Relaxed structures from a DFT study of H2O2 adsorbed on bare CoSi2(111), ending in a Si-Co-Si trilayer

They can include metastable forms and reference structures, such as a clean host or a free molecule. Learned potentials proposed many of the starting structures, and made any amorphous part.

A slab (Co27H2O2Si54), relaxed in r2SCAN+rVV10 with the first 27 atoms held:
85
Lattice="11.2586 0 0 -5.6293 9.7502 0 0 0 25" pbc="T T F"
Si 0 0 5
Si 3.753 0 5
Si 7.506 0 5
Si -1.876 3.25 5
Si 1.876 3.25 5
Si 5.629 3.25 5
Si -3.753 6.5 5
Si 0 6.5 5
Si 3.753 6.5 5
Co 0 2.167 5.766
Co 3.753 2.167 5.766
Co 7.506 2.167 5.766
Co -1.876 5.417 5.766
Co 1.876 5.417 5.766
Co 5.629 5.417 5.766
Co -3.753 8.667 5.766
Co 0 8.667 5.766
Co 3.753 8.667 5.766
Si 1.876 1.083 6.532
Si 5.629 1.083 6.532
Si 9.382 1.083 6.532
Si 0 4.333 6.532
Si 3.753 4.333 6.532
Si 7.506 4.333 6.532
Si -1.876 7.583 6.532
Si 1.876 7.583 6.532
Si 5.629 7.583 6.532
Si -0.007 2.159 8.047
Si 3.769 2.165 8.043
Si 7.517 2.161 8.034
Si -1.875 5.399 8.041
Si 1.89 5.423 8.045
Si 5.629 5.41 8.035
Si -3.761 8.669 8.041
Si 0.014 8.67 8.04
Si 3.761 8.672 8.036
Co 1.881 1.087 8.842
Co 0.011 4.331 8.844
Co 7.503 4.32 8.836
Co -1.871 7.58 8.822
Co 5.624 7.579 8.834
Co 5.655 1.074 8.851
Co 9.373 1.073 8.863
Co 3.759 4.329 8.855
Co 1.886 7.604 8.855
Si -0.001 0 9.633
Si -1.87 3.243 9.631
Si 0.005 6.504 9.604
Si 3.754 6.498 9.644
Si 7.495 6.489 9.602
Si -1.867 9.745 9.599
Si 7.516 0.001 9.708
Si 1.879 3.246 9.651
Si 5.633 3.242 9.65
Si 1.919 1.069 11.141
Si 5.637 1.094 11.128
Si 7.508 4.326 11.122
Si 0.02 4.365 11.142
Si -1.926 7.545 11.091
Si 1.897 7.575 11.139
Si 5.637 7.57 11.121
Si 9.348 1.051 11.171
Si 3.771 4.329 11.153
Co 0.024 0.013 11.923
Co -1.841 3.249 11.919
Co 3.754 6.493 11.94
Co 7.488 6.478 11.895
Co -0.015 6.59 11.915
Co -1.806 9.678 11.905
Co 1.881 3.245 11.951
Co 5.634 3.236 11.954
Co 1.845 9.726 12.064
Si -1.878 5.419 12.549
Si 3.747 2.117 12.575
Si 0.019 2.167 12.569
Si 7.545 2.246 12.572
Si 1.843 5.428 12.573
Si 5.627 5.41 12.622
Si -3.742 8.65 12.557
Si 3.846 8.641 12.568
Si -0.545 8.348 13.31
O 0.912 9.139 13.769
H 6.435 0.061 14.454
O -1.242 8.051 14.779
H -0.922 7.278 15.252

A slab (Co27H2O2Si54), relaxed in r2SCAN+rVV10 with the first 27 atoms held:
85
Lattice="11.2586 0 0 -5.6293 9.7502 0 0 0 25" pbc="T T F"
Si 0 0 5
Si 3.753 0 5
Si 7.506 0 5
Si -1.876 3.25 5
Si 1.876 3.25 5
Si 5.629 3.25 5
Si -3.753 6.5 5
Si 0 6.5 5
Si 3.753 6.5 5
Co 0 2.167 5.766
Co 3.753 2.167 5.766
Co 7.506 2.167 5.766
Co -1.876 5.417 5.766
Co 1.876 5.417 5.766
Co 5.629 5.417 5.766
Co -3.753 8.667 5.766
Co 0 8.667 5.766
Co 3.753 8.667 5.766
Si 1.876 1.083 6.532
Si 5.629 1.083 6.532
Si 9.382 1.083 6.532
Si 0 4.333 6.532
Si 3.753 4.333 6.532
Si 7.506 4.333 6.532
Si -1.876 7.583 6.532
Si 1.876 7.583 6.532
Si 5.629 7.583 6.532
Si -0.001 2.168 8.04
Si 3.77 2.159 8.036
Si 7.507 2.168 8.039
Si -1.876 5.405 8.038
Si 1.876 5.414 8.043
Si 5.639 5.404 8.04
Si -3.744 8.672 8.042
Si -0.001 8.669 8.045
Si 3.753 8.677 8.049
Co 1.886 1.09 8.828
Co 5.642 1.077 8.845
Co 0.003 4.328 8.841
Co 3.76 4.318 8.84
Co 7.51 4.331 8.847
Co -1.874 7.578 8.839
Co 5.636 7.582 8.848
Co 9.38 1.087 8.856
Co 1.874 7.594 8.86
Si 3.756 6.492 9.535
Si 0.004 0.003 9.565
Si 1.877 3.247 9.628
Si 5.64 3.241 9.636
Si -1.873 3.251 9.64
Si -0.002 6.496 9.603
Si 7.51 6.489 9.627
Si -1.868 9.747 9.6
Si 7.516 0.009 9.659
Si 1.901 1.089 11.113
Si 5.622 1.071 11.127
Si 0.01 4.328 11.128
Si 3.766 4.287 11.127
Si 7.517 4.332 11.13
Si -1.908 7.551 11.121
Si 9.369 1.083 11.165
Si 1.881 7.604 11.157
Si 5.654 7.577 11.159
Co 0.018 0.007 11.832
Co 3.763 6.47 11.789
Co 1.886 3.236 11.931
Co 5.629 3.22 11.943
Co -1.854 3.255 11.944
Co 0.004 6.515 11.9
Co 7.503 6.486 11.939
Co -1.864 9.731 11.891
Co 7.512 0.039 11.975
Si 1.877 5.401 12.503
Si 5.629 5.386 12.547
Si -3.741 8.674 12.544
Si 3.745 2.146 12.581
Si 0.019 2.163 12.555
Si 7.529 2.258 12.561
Si -1.862 5.417 12.585
Si -0.07 8.625 12.59
Si 3.798 8.653 12.56
O 0.942 9.273 13.793
O 3.583 8.527 14.217
H 1.589 8.711 14.255
H 4.186 7.936 14.679

A slab (Co27H2O2Si54), relaxed in r2SCAN+rVV10 with the first 27 atoms held:
85
Lattice="11.2586 0 0 -5.6293 9.7502 0 0 0 25" pbc="T T F"
Si 0 0 5
Si 3.753 0 5
Si 7.506 0 5
Si -1.876 3.25 5
Si 1.876 3.25 5
Si 5.629 3.25 5
Si -3.753 6.5 5
Si 0 6.5 5
Si 3.753 6.5 5
Co 0 2.167 5.766
Co 3.753 2.167 5.766
Co 7.506 2.167 5.766
Co -1.876 5.417 5.766
Co 1.876 5.417 5.766
Co 5.629 5.417 5.766
Co -3.753 8.667 5.766
Co 0 8.667 5.766
Co 3.753 8.667 5.766
Si 1.876 1.083 6.532
Si 5.629 1.083 6.532
Si 9.382 1.083 6.532
Si 0 4.333 6.532
Si 3.753 4.333 6.532
Si 7.506 4.333 6.532
Si -1.876 7.583 6.532
Si 1.876 7.583 6.532
Si 5.629 7.583 6.532
Si 0.004 2.173 8.049
Si 3.747 2.175 8.038
Si 7.521 2.175 8.038
Si -1.869 5.408 8.036
Si 1.879 5.405 8.035
Si 5.634 5.418 8.034
Si -3.743 8.651 8.045
Si 0.005 8.658 8.039
Si 3.753 8.651 8.044
Co 1.88 1.074 8.844
Co 5.634 1.088 8.818
Co 9.386 1.073 8.848
Co 3.755 4.339 8.839
Co 7.513 4.338 8.836
Co 0.005 4.347 8.863
Co -1.853 7.564 8.854
Co 1.864 7.564 8.852
Co 5.634 7.579 8.853
Si -1.867 3.249 9.629
Si 1.877 3.248 9.632
Si 5.633 3.268 9.617
Si -3.744 6.499 9.645
Si 3.756 6.498 9.648
Si -5.624 9.749 9.647
Si -1.862 9.743 9.603
Si 1.87 9.742 9.597
Si 0.005 6.489 9.709
Si 1.923 1.045 11.145
Si 9.357 1.046 11.148
Si 5.639 1.162 11.079
Si 3.769 4.332 11.128
Si 7.506 4.331 11.123
Si -1.877 7.567 11.137
Si 1.902 7.562 11.127
Si 0.01 4.381 11.173
Si 5.637 7.567 11.152
Co -1.859 3.22 11.915
Co 1.877 3.216 11.919
Co 5.637 3.276 11.925
Co -3.743 6.501 11.942
Co -5.618 9.747 11.944
Co -1.751 9.716 11.916
Co 1.764 9.71 11.907
Co 3.756 6.503 11.95
Co 0.014 6.547 12.067
Si 0.008 2.149 12.561
Si 3.765 2.163 12.563
Si 7.507 2.164 12.554
Si -1.93 5.346 12.564
Si 1.939 5.34 12.571
Si 5.634 5.427 12.632
Si -3.704 8.693 12.575
Si 3.724 8.696 12.572
Si -0.033 9.277 13.366
O -0.056 7.631 13.798
H 0.501 7.379 14.544
O 5.699 0.151 14.886
H 5.818 1.103 14.952

A slab (Co27H2O2Si54), relaxed in r2SCAN+rVV10 with the first 27 atoms held:
85
Lattice="11.2586 0 0 -5.6293 9.7502 0 0 0 25" pbc="T T F"
Si 0 0 5
Si 3.753 0 5
Si 7.506 0 5
Si -1.876 3.25 5
Si 1.876 3.25 5
Si 5.629 3.25 5
Si -3.753 6.5 5
Si 0 6.5 5
Si 3.753 6.5 5
Co 0 2.167 5.766
Co 3.753 2.167 5.766
Co 7.506 2.167 5.766
Co -1.876 5.417 5.766
Co 1.876 5.417 5.766
Co 5.629 5.417 5.766
Co -3.753 8.667 5.766
Co 0 8.667 5.766
Co 3.753 8.667 5.766
Si 1.876 1.083 6.532
Si 5.629 1.083 6.532
Si 9.382 1.083 6.532
Si 0 4.333 6.532
Si 3.753 4.333 6.532
Si 7.506 4.333 6.532
Si -1.876 7.583 6.532
Si 1.876 7.583 6.532
Si 5.629 7.583 6.532
Si -0.004 2.16 8.049
Si 3.771 2.166 8.045
Si 7.517 2.164 8.036
Si -1.876 5.4 8.038
Si 1.89 5.424 8.044
Si 5.63 5.412 8.034
Si -3.763 8.668 8.038
Si 0.009 8.667 8.039
Si 3.764 8.67 8.035
Co 1.886 1.085 8.844
Co 0.011 4.334 8.848
Co 7.505 4.325 8.836
Co -1.879 7.577 8.818
Co 5.625 7.579 8.839
Co 5.657 1.072 8.854
Co 9.372 1.072 8.863
Co 3.759 4.332 8.853
Co 1.886 7.604 8.852
Si 0.001 0.001 9.632
Si -1.871 3.242 9.629
Si 1.88 3.246 9.647
Si 5.635 3.242 9.645
Si 0.003 6.509 9.598
Si 3.756 6.498 9.648
Si 7.492 6.487 9.617
Si -1.864 9.741 9.603
Si 7.518 0.001 9.709
Si 1.932 1.062 11.144
Si 5.642 1.091 11.138
Si 7.507 4.334 11.122
Si 0.02 4.374 11.148
Si -1.94 7.536 11.08
Si 1.907 7.572 11.128
Si 5.638 7.57 11.128
Si 9.347 1.051 11.172
Si 3.77 4.334 11.152
Co 0.029 0.016 11.919
Co 1.885 3.242 11.944
Co 5.633 3.24 11.942
Co -1.842 3.25 11.915
Co 3.752 6.496 11.95
Co 7.487 6.48 11.925
Co -0.022 6.616 11.908
Co -1.786 9.659 11.915
Co 1.845 9.716 12.067
Si 3.754 2.111 12.575
Si 0.019 2.168 12.561
Si 7.541 2.249 12.564
Si -1.874 5.417 12.555
Si 1.837 5.427 12.572
Si 5.623 5.407 12.632
Si -3.744 8.658 12.563
Si 3.85 8.65 12.571
Si -0.544 8.393 13.363
O 0.871 9.235 13.794
H 1.365 8.882 14.545
O -1.026 7.994 14.885
H -1.783 7.405 14.957

A slab (Co27H2O2Si54), relaxed in r2SCAN+rVV10 with the first 27 atoms held:
85
Lattice="11.2586 0 0 -5.6293 9.7502 0 0 0 25" pbc="T T F"
Si 0 0 5
Si 3.753 0 5
Si 7.506 0 5
Si -1.876 3.25 5
Si 1.876 3.25 5
Si 5.629 3.25 5
Si -3.753 6.5 5
Si 0 6.5 5
Si 3.753 6.5 5
Co 0 2.167 5.766
Co 3.753 2.167 5.766
Co 7.506 2.167 5.766
Co -1.876 5.417 5.766
Co 1.876 5.417 5.766
Co 5.629 5.417 5.766
Co -3.753 8.667 5.766
Co 0 8.667 5.766
Co 3.753 8.667 5.766
Si 1.876 1.083 6.532
Si 5.629 1.083 6.532
Si 9.382 1.083 6.532
Si 0 4.333 6.532
Si 3.753 4.333 6.532
Si 7.506 4.333 6.532
Si -1.876 7.583 6.532
Si 1.876 7.583 6.532
Si 5.629 7.583 6.532
Si 0.018 2.166 8.045
Si 3.764 2.165 8.036
Si 7.502 2.16 8.049
Si -1.863 5.424 8.045
Si 1.877 5.412 8.034
Si 5.63 5.4 8.038
Si -3.743 8.667 8.039
Si 0.011 8.67 8.035
Si 3.742 8.668 8.038
Co 9.392 1.085 8.844
Co 3.752 4.325 8.836
Co 7.516 4.335 8.848
Co 1.872 7.578 8.839
Co 5.627 7.577 8.818
Co 1.904 1.073 8.854
Co 5.62 1.072 8.863
Co 0.006 4.332 8.853
Co -1.866 7.604 8.852
Si 7.507 0 9.632
Si -1.873 3.246 9.647
Si 1.881 3.243 9.645
Si 5.635 3.242 9.629
Si -3.75 6.51 9.597
Si 0.003 6.498 9.648
Si 3.739 6.487 9.618
Si -5.617 9.741 9.602
Si 3.765 0.001 9.708
Si 1.89 1.092 11.137
Si 9.438 1.062 11.145
Si 3.754 4.334 11.123
Si 7.525 4.374 11.149
Si 5.565 7.536 11.079
Si -1.845 7.572 11.127
Si 1.885 7.57 11.128
Si 5.593 1.051 11.173
Si 0.017 4.335 11.152
Co 7.534 0.016 11.919
Co -1.868 3.242 11.944
Co 1.88 3.241 11.942
Co 5.664 3.25 11.915
Co 3.734 6.481 11.925
Co -3.775 6.619 11.907
Co -5.536 9.659 11.915
Co -0.001 6.496 11.95
Co -1.911 9.714 12.066
Si 0.001 2.111 12.575
Si 3.787 2.249 12.564
Si 7.524 2.169 12.561
Si -1.917 5.427 12.572
Si 1.87 5.407 12.632
Si 5.632 5.417 12.554
Si 0.097 8.651 12.571
Si 3.762 8.659 12.562
Si -4.299 8.393 13.366
O -2.883 9.233 13.799
H -2.383 8.873 14.542
H 5.706 7.412 14.948
O 6.47 7.993 14.885

A slab (Co27H2O2Si54), relaxed in r2SCAN+rVV10 with the first 27 atoms held:
85
Lattice="11.2586 0 0 -5.6293 9.7502 0 0 0 25" pbc="T T F"
Si 0 0 5
Si 3.753 0 5
Si 7.506 0 5
Si -1.876 3.25 5
Si 1.876 3.25 5
Si 5.629 3.25 5
Si -3.753 6.5 5
Si 0 6.5 5
Si 3.753 6.5 5
Co 0 2.167 5.766
Co 3.753 2.167 5.766
Co 7.506 2.167 5.766
Co -1.876 5.417 5.766
Co 1.876 5.417 5.766
Co 5.629 5.417 5.766
Co -3.753 8.667 5.766
Co 0 8.667 5.766
Co 3.753 8.667 5.766
Si 1.876 1.083 6.532
Si 5.629 1.083 6.532
Si 9.382 1.083 6.532
Si 0 4.333 6.532
Si 3.753 4.333 6.532
Si 7.506 4.333 6.532
Si -1.876 7.583 6.532
Si 1.876 7.583 6.532
Si 5.629 7.583 6.532
Si 0.008 2.172 8.036
Si 3.745 2.17 8.041
Si 7.52 2.169 8.04
Si -1.865 5.411 8.034
Si 1.87 5.41 8.047
Si 5.645 5.415 8.043
Si 0.001 8.649 8.041
Si -3.753 8.66 8.035
Si 3.766 8.673 8.045
Co 1.871 1.079 8.834
Co 5.634 1.08 8.822
Co 3.757 4.337 8.842
Co -1.879 7.571 8.836
Co 1.887 7.581 8.844
Co 9.392 1.103 8.855
Co -0.01 4.323 8.863
Co 7.532 4.324 8.851
Co 5.635 7.579 8.854
Si 7.511 0.005 9.606
Si 5.639 3.245 9.599
Si 1.876 3.25 9.632
Si -3.749 6.492 9.65
Si 0.006 6.493 9.631
Si -5.628 9.748 9.644
Si -1.887 9.739 9.602
Si -1.866 3.251 9.708
Si 3.755 6.497 9.651
Si 5.579 1.045 11.09
Si 1.884 1.07 11.121
Si 9.403 1.075 11.139
Si 3.795 4.319 11.142
Si 7.513 4.344 11.128
Si -1.874 7.576 11.123
Si 1.896 7.617 11.142
Si -0.035 4.302 11.172
Si 5.647 7.58 11.153
Co 7.49 0.092 11.918
Co 5.701 3.178 11.905
Co 1.901 3.263 11.923
Co 0.036 6.5 11.919
Co -1.894 9.728 11.896
Co 5.631 9.743 11.94
Co 3.757 6.496 11.951
Co 7.51 6.486 11.953
Co 9.349 3.227 12.064
Si 0.093 2.141 12.568
Si 3.764 2.15 12.558
Si 1.895 5.418 12.569
Si 5.623 5.368 12.575
Si -1.837 5.497 12.572
Si -3.755 8.66 12.623
Si -0.002 8.67 12.55
Si 3.72 8.679 12.574
Si 6.959 1.846 13.316
O 8.416 2.64 13.768
H 8.314 3.299 14.467
O 6.269 1.563 14.791
H 6.55 0.765 15.246

A slab (Co27H2O2Si54), relaxed in r2SCAN+rVV10 with the first 27 atoms held:
85
Lattice="11.2586 0 0 -5.6293 9.7502 0 0 0 25" pbc="T T F"
Si 0 0 5
Si 3.753 0 5
Si 7.506 0 5
Si -1.876 3.25 5
Si 1.876 3.25 5
Si 5.629 3.25 5
Si -3.753 6.5 5
Si 0 6.5 5
Si 3.753 6.5 5
Co 0 2.167 5.766
Co 3.753 2.167 5.766
Co 7.506 2.167 5.766
Co -1.876 5.417 5.766
Co 1.876 5.417 5.766
Co 5.629 5.417 5.766
Co -3.753 8.667 5.766
Co 0 8.667 5.766
Co 3.753 8.667 5.766
Si 1.876 1.083 6.532
Si 5.629 1.083 6.532
Si 9.382 1.083 6.532
Si 0 4.333 6.532
Si 3.753 4.333 6.532
Si 7.506 4.333 6.532
Si -1.876 7.583 6.532
Si 1.876 7.583 6.532
Si 5.629 7.583 6.532
Si 0.002 2.171 8.036
Si 3.755 2.165 8.036
Si 7.526 2.169 8.038
Si -1.865 5.41 8.049
Si 1.874 5.413 8.034
Si 5.62 5.415 8.043
Si 0.009 8.648 8.039
Si -3.757 8.676 8.043
Si 3.761 8.661 8.034
Co 5.644 1.075 8.816
Co 9.396 1.08 8.837
Co 3.736 4.321 8.85
Co -1.88 7.585 8.847
Co 1.887 7.572 8.839
Co 1.879 1.105 8.852
Co 0.019 4.324 8.866
Co 7.503 4.336 8.851
Co 5.633 7.58 8.853
Si 0.009 0.001 9.645
Si 3.76 0.009 9.606
Si 5.624 3.238 9.601
Si -1.87 3.252 9.632
Si 0 6.495 9.635
Si 3.757 6.493 9.648
Si 1.902 9.735 9.617
Si 1.875 3.252 9.71
Si -3.746 6.498 9.653
Si 5.719 1.034 11.073
Si 1.871 1.077 11.133
Si 9.391 1.068 11.125
Si 3.757 4.347 11.124
Si -1.878 7.634 11.149
Si 1.894 7.581 11.128
Si 5.631 7.58 11.15
Si 0.055 4.304 11.177
Si 7.466 4.314 11.152
Co 3.799 0.128 11.922
Co 5.539 3.147 11.914
Co 9.371 3.266 11.918
Co -0.022 6.506 11.921
Co -5.611 9.742 11.942
Co 1.913 9.727 11.925
Co -3.743 6.5 11.951
Co 3.767 6.485 11.95
Co 1.936 3.223 12.069
Si -0.083 2.145 12.569
Si 7.509 2.156 12.558
Si -1.882 5.421 12.565
Si 5.646 5.358 12.579
Si 1.846 5.499 12.576
Si -3.693 8.691 12.581
Si 0.009 8.672 12.565
Si 3.771 8.657 12.633
Si 4.271 1.823 13.393
O 2.831 2.625 13.809
H 2.871 3.222 14.566
O 4.85 1.603 14.917
H 5.734 1.232 14.993

A slab (Co27H2O2Si54), relaxed in rev-vdW-DF2 with the first 27 atoms held:
85
Lattice="11.3464 0 0 -5.6732 9.8263 0 0 0 25.195" pbc="T T F"
Si 0 0 5.039
Si 3.782 0 5.039
Si 7.564 0 5.039
Si -1.891 3.275 5.039
Si 1.891 3.275 5.039
Si 5.673 3.275 5.039
Si -3.782 6.551 5.039
Si 0 6.551 5.039
Si 3.782 6.551 5.039
Co 0 2.184 5.811
Co 3.782 2.184 5.811
Co 7.565 2.184 5.811
Co -1.891 5.459 5.811
Co 1.891 5.459 5.811
Co 5.673 5.459 5.811
Co -3.782 8.735 5.811
Co 0 8.735 5.811
Co 3.782 8.735 5.811
Si 1.891 1.091 6.583
Si 5.673 1.091 6.583
Si 9.455 1.091 6.583
Si 0 4.367 6.583
Si 3.782 4.367 6.583
Si 7.564 4.367 6.583
Si -1.891 7.642 6.583
Si 1.891 7.642 6.583
Si 5.673 7.642 6.583
Si 0.009 2.204 8.096
Si 3.776 2.194 8.102
Si 7.581 2.177 8.102
Si -1.885 5.45 8.109
Si 1.896 5.451 8.096
Si 5.663 5.458 8.101
Si -3.78 8.732 8.11
Si 0.011 8.72 8.112
Si 3.781 8.72 8.101
Co 1.883 1.103 8.914
Co 5.679 1.091 8.908
Co 9.48 1.084 8.891
Co 0.009 4.382 8.925
Co 3.781 4.365 8.923
Co 7.563 4.359 8.905
Co -1.875 7.627 8.948
Co 1.892 7.622 8.934
Co 5.671 7.641 8.911
Si 3.784 0.007 9.616
Si 1.902 9.821 9.633
Si -1.883 3.271 9.674
Si 1.893 3.281 9.733
Si 5.665 3.271 9.706
Si 3.79 6.543 9.727
Si 7.561 6.54 9.672
Si -5.667 9.819 9.716
Si 0.016 6.55 9.767
Si 1.874 1.114 11.222
Si 5.689 1.093 11.236
Si 9.494 1.093 11.194
Si 7.517 4.326 11.2
Si -0.001 4.362 11.221
Si 3.788 4.362 11.23
Si 5.682 7.638 11.218
Si -1.861 7.609 11.277
Si 1.889 7.618 11.26
Co 7.602 0.002 11.908
Co -1.901 9.82 11.886
Co 5.659 3.256 12.035
Co 9.453 3.276 11.976
Co 7.576 6.523 11.976
Co 3.809 6.558 12.045
Co -5.663 9.825 12.04
Co 1.865 3.281 12.064
Co 0.042 6.545 12.112
Si -3.786 8.723 12.636
Si -0.025 2.169 12.712
Si 3.759 2.181 12.681
Si 7.581 2.176 12.666
Si -1.973 5.389 12.672
Si 1.989 5.435 12.707
Si 5.682 5.449 12.712
Si 3.795 8.748 12.684
Si 0.033 8.816 12.715
O -1.011 5.997 13.958
O -0.04 8.892 14.381
H -0.501 5.326 14.454
H 0.774 9.215 14.805

A slab (Co27H2O2Si54), relaxed in vdW-DF2 with the first 27 atoms held:
85
Lattice="11.6053 0 0 -5.8027 10.0505 0 0 0 25.77" pbc="T T F"
Si 0 0 5.154
Si 3.869 0 5.154
Si 7.737 0 5.154
Si -1.934 3.35 5.154
Si 1.934 3.35 5.154
Si 5.802 3.35 5.154
Si -3.869 6.7 5.154
Si 0 6.7 5.154
Si 3.869 6.7 5.154
Co 0 2.234 5.944
Co 3.869 2.234 5.944
Co 7.737 2.234 5.944
Co -1.934 5.584 5.944
Co 1.934 5.584 5.944
Co 5.802 5.584 5.944
Co -3.869 8.934 5.944
Co 0 8.934 5.944
Co 3.869 8.934 5.944
Si 1.934 1.116 6.733
Si 5.802 1.116 6.733
Si 9.671 1.116 6.733
Si 0 4.466 6.733
Si 3.869 4.466 6.733
Si 7.737 4.466 6.733
Si -1.934 7.817 6.733
Si 1.934 7.817 6.733
Si 5.802 7.817 6.733
Si -0.006 2.212 8.272
Si 3.862 2.239 8.286
Si 7.757 2.221 8.287
Si -1.94 5.556 8.292
Si 1.964 5.57 8.281
Si 5.795 5.589 8.287
Si -3.895 8.948 8.294
Si 3.882 8.944 8.27
Si 0.024 8.953 8.292
Co 1.918 1.126 9.123
Co 5.814 1.131 9.137
Co 9.687 1.101 9.104
Co 0.02 4.437 9.116
Co 3.881 4.461 9.144
Co 7.73 4.452 9.14
Co -1.94 7.821 9.123
Co 1.968 7.816 9.122
Co 5.787 7.827 9.126
Si 0.01 6.692 9.691
Si 3.865 0.015 9.832
Si 7.723 6.697 9.842
Si 7.752 0 9.905
Si -1.924 3.333 9.882
Si 0 0 9.968
Si 1.955 3.341 9.961
Si 5.801 3.352 9.985
Si 3.887 6.688 9.967
Si 1.916 1.126 11.489
Si 5.828 1.143 11.528
Si 9.693 1.102 11.466
Si 0.025 4.392 11.511
Si 7.723 4.44 11.539
Si 3.884 4.461 11.512
Si 2.02 7.839 11.513
Si 5.789 7.829 11.491
Si -1.928 7.812 11.576
Co 0.053 6.677 11.955
Co 3.876 0.008 12.156
Co 9.671 3.336 12.216
Co 7.736 6.693 12.169
Co 7.753 0.006 12.252
Co 11.6 0.003 12.343
Co 1.943 3.332 12.34
Co 3.894 6.705 12.349
Co 5.806 3.348 12.371
Si -1.871 5.575 12.936
Si 1.953 5.574 12.944
Si -3.876 8.943 12.937
Si 0.026 8.898 12.917
Si -0.013 2.239 13.04
Si 3.866 2.223 13.014
Si 7.757 2.222 13.022
Si 5.811 5.588 13.025
Si 3.859 8.945 13.056
O -1.725 5.748 14.599
O -0.2 8.574 14.575
H -1.36 6.597 14.911
H 0.433 8.976 15.19

A slab (Co27H2O2Si54), relaxed in RPBE with the first 27 atoms held:
85
Lattice="11.4353 0 0 -5.7177 9.9033 0 0 0 25.3925" pbc="T T F"
Si 0 0 5.079
Si 3.812 0 5.079
Si 7.624 0 5.079
Si -1.905 3.301 5.079
Si 1.905 3.301 5.079
Si 5.717 3.301 5.079
Si -3.812 6.602 5.079
Si 0 6.602 5.079
Si 3.812 6.602 5.079
Co 0 2.201 5.856
Co 3.812 2.201 5.856
Co 7.624 2.201 5.856
Co -1.906 5.502 5.856
Co 1.905 5.502 5.856
Co 5.717 5.502 5.856
Co -3.812 8.803 5.856
Co 0 8.803 5.856
Co 3.812 8.803 5.856
Si 1.905 1.1 6.635
Si 5.717 1.1 6.635
Si 9.529 1.1 6.635
Si 0 4.401 6.635
Si 3.812 4.401 6.635
Si 7.624 4.401 6.635
Si -1.906 7.702 6.635
Si 1.905 7.702 6.635
Si 5.717 7.702 6.635
Si -0.001 2.184 8.161
Si 3.824 2.211 8.169
Si 7.623 2.195 8.159
Si -1.915 5.504 8.161
Si 1.907 5.498 8.159
Si 5.723 5.505 8.161
Si -3.813 8.8 8.179
Si 0.019 8.801 8.168
Si 3.818 8.799 8.159
Co 1.918 1.11 8.993
Co 5.721 1.096 8.993
Co 9.527 1.088 8.978
Co -0.008 4.391 8.953
Co 3.816 4.424 8.993
Co 7.618 4.398 8.977
Co -1.889 7.702 8.996
Co 1.93 7.687 8.989
Co 5.704 7.692 9.012
Si 1.906 3.318 9.784
Si 5.715 3.301 9.799
Si 9.514 3.286 9.771
Si -3.81 6.604 9.784
Si 0.02 6.585 9.778
Si -5.71 9.9 9.786
Si -1.906 9.902 9.808
Si 1.909 9.892 9.802
Si 3.82 6.602 9.873
Si -0.075 4.352 11.242
Si 5.734 1.099 11.329
Si 9.528 1.097 11.304
Si 1.924 1.17 11.334
Si 3.834 4.397 11.31
Si 7.63 4.385 11.304
Si -1.835 7.676 11.337
Si 1.917 7.715 11.3
Si 5.675 7.672 11.362
Co 0.039 0.013 12.107
Co 3.816 0.002 12.139
Co 5.711 3.294 12.13
Co 9.506 3.276 12.114
Co 0.126 6.483 12.142
Co -3.78 6.618 12.103
Co 1.906 9.886 12.139
Co 1.871 3.462 12.151
Co 3.752 6.569 12.264
Si 0.008 2.214 12.772
Si 3.754 2.227 12.789
Si 7.612 2.191 12.83
Si -1.89 5.492 12.767
Si 5.809 5.487 12.761
Si -0.011 8.741 12.787
Si -3.797 8.806 12.755
Si 3.857 8.881 12.77
Si 1.385 5.151 13.695
O 2.856 5.955 14.115
H 2.801 6.587 14.852
O 0.79 4.931 15.244
H -0.113 4.58 15.29

A slab (Co27H2O2Si54), relaxed in rev-vdW-DF2 with the first 27 atoms held:
85
Lattice="11.3464 0 0 -5.6732 9.8263 0 0 0 25.195" pbc="T T F"
Si 0 0 5.039
Si 3.782 0 5.039
Si 7.564 0 5.039
Si -1.891 3.275 5.039
Si 1.891 3.275 5.039
Si 5.673 3.275 5.039
Si -3.782 6.551 5.039
Si 0 6.551 5.039
Si 3.782 6.551 5.039
Co 0 2.184 5.811
Co 3.782 2.184 5.811
Co 7.565 2.184 5.811
Co -1.891 5.459 5.811
Co 1.891 5.459 5.811
Co 5.673 5.459 5.811
Co -3.782 8.735 5.811
Co 0 8.735 5.811
Co 3.782 8.735 5.811
Si 1.891 1.091 6.583
Si 5.673 1.091 6.583
Si 9.455 1.091 6.583
Si 0 4.367 6.583
Si 3.782 4.367 6.583
Si 7.564 4.367 6.583
Si -1.891 7.642 6.583
Si 1.891 7.642 6.583
Si 5.673 7.642 6.583
Si 0.002 2.187 8.102
Si 3.798 2.173 8.097
Si 7.564 2.184 8.101
Si -1.889 5.447 8.1
Si 5.682 5.444 8.103
Si 1.891 5.455 8.106
Si -3.77 8.743 8.104
Si -0.004 8.738 8.106
Si 3.782 8.748 8.114
Co 1.903 1.101 8.901
Co 5.684 1.085 8.917
Co 9.455 1.101 8.927
Co 3.788 4.347 8.91
Co 0.005 4.362 8.916
Co 7.568 4.363 8.919
Co -1.888 7.636 8.909
Co 5.682 7.643 8.916
Co 1.885 7.655 8.93
Si 3.784 6.544 9.61
Si 0.006 0.005 9.656
Si 7.576 0.011 9.741
Si -1.885 3.28 9.73
Si 1.891 3.271 9.722
Si 5.685 3.264 9.724
Si -3.776 6.54 9.711
Si -0.001 6.547 9.698
Si -1.883 9.822 9.694
Si 1.919 1.093 11.209
Si 5.668 1.077 11.22
Si 3.797 4.318 11.218
Si 0.015 4.371 11.225
Si 7.577 4.366 11.224
Si -1.925 7.607 11.206
Si 5.705 7.636 11.246
Si 1.898 7.668 11.25
Si 9.45 1.099 11.253
Co 0.017 0.004 11.942
Co 3.797 6.519 11.877
Co 5.674 3.244 12.047
Co 1.901 3.262 12.043
Co 7.563 6.534 12.04
Co 0.01 6.575 12.013
Co -1.872 9.802 12.004
Co 7.583 0.051 12.063
Co -1.861 3.288 12.053
Si 1.899 5.448 12.642
Si 0.021 2.176 12.697
Si 3.774 2.162 12.72
Si 7.593 2.282 12.695
Si 5.671 5.432 12.683
Si -1.872 5.469 12.726
Si -3.77 8.739 12.688
Si -0.072 8.691 12.741
Si 3.827 8.709 12.679
O 0.964 9.378 13.922
O 3.573 8.594 14.353
H 1.657 8.836 14.373
H 4.073 7.887 14.8
